Relaxed structures from a DFT study of the aqueous cleavage of the Ga-Sb bond of GaCl2(H2O)-SbH2 (a cluster model of GaSb) by water; 3 further explicit waters, hydrolysis

They can include metastable forms and fragments. Learned potentials proposed many of the starting structures.

The reactants' complex (2 Cl, 1 Ga, 12 H, 5 O and 1 Sb atoms, singlet), relaxed in B3LYP-D4 in a continuum of water:
21
pbc="F F F"
O 0.381 1.465 0.145
Ga -1.436 1.719 -0.578
Cl -2.555 -0.083 0.277
Cl -2.102 3.457 0.688
Sb -1.476 1.941 -3.194
O -0.161 -2.195 -0.283
O 1.589 -0.356 -1.321
O 0.84 -2.015 2.297
O 0.562 0.669 2.62
H 0.657 -0.318 2.556
H 0.901 0.795 -0.402
H -0.578 0.48 -3.339
H -0.025 2.864 -3.145
H -0.989 -1.678 -0.217
H -0.41 -3.042 -0.683
H 1.007 -1.112 -1.067
H 1.327 -0.136 -2.23
H 0.528 -2.169 1.375
H 1.774 -2.274 2.294
H -0.273 0.815 3.092
H 0.438 1.173 1.116

The products' complex (2 Cl, 1 Ga, 12 H, 5 O and 1 Sb atoms, singlet), relaxed in B3LYP-D4 in a continuum of water:
21
pbc="F F F"
O 1.079 0.073 0.876
Ga -0.252 1.292 1.535
Cl -1.29 0.209 3.151
Cl 0.882 3.035 2.269
Sb -1.961 -1.644 -0.859
O -1.347 1.871 0.176
O 1.689 0.384 -1.605
O 0.965 -2.465 1.494
O 0.045 2.472 -2.06
H 1.34 0.167 -0.109
H 1.005 -0.907 1.113
H -0.443 -2.183 -1.448
H -1.894 -2.739 0.465
H -1.902 1.14 -0.148
H 0.457 3.343 -1.953
H 2.618 0.639 -1.714
H -2.804 -2.791 -1.823
H 1.049 -2.593 2.453
H 0.088 -2.821 1.271
H 1.159 1.19 -1.853
H -0.484 2.33 -1.23

An intermediate (2 Cl, 1 Ga, 12 H, 5 O and 1 Sb atoms, singlet), relaxed in B3LYP-D4 in a continuum of water:
21
pbc="F F F"
O -1.454 1.107 -0.325
Ga 0.078 1.958 -0.932
Cl 0.232 1.85 -3.157
Cl 0.126 4.087 -0.307
Sb 2.07 0.602 0.177
O -0.642 -2.266 1.818
O -1.045 0.406 2.285
O -1.216 -1.597 -0.85
O 1.033 -1.432 -2.441
H 0.237 -1.519 -1.86
H -2.271 1.572 -0.566
H 2.735 1.348 1.529
H 3.404 0.362 -0.812
H -0.765 -1.319 2.077
H 0.305 -2.435 1.938
H -1.822 0.615 2.825
H -1.271 0.714 1.371
H -1.38 -0.635 -0.705
H 1.698 -0.934 0.73
H 0.936 -0.555 -2.843
H -0.988 -1.931 0.047

A reactant or product on its own (2 Cl, 1 Ga, 4 H, 1 O and 1 Sb atoms, singlet), relaxed in B3LYP-D4 in a continuum of water:
9
pbc="F F F"
O -0.342 0.599 1.341
Ga -0.37 -0.819 -0.159
Cl 0.572 -2.568 0.899
Cl -2.586 -1.185 -0.148
Sb 0.808 0.188 -2.275
H 0.518 1.045 1.445
H -0.618 0.324 2.235
H -0.066 1.654 -2.063
H 2.084 0.763 -1.275
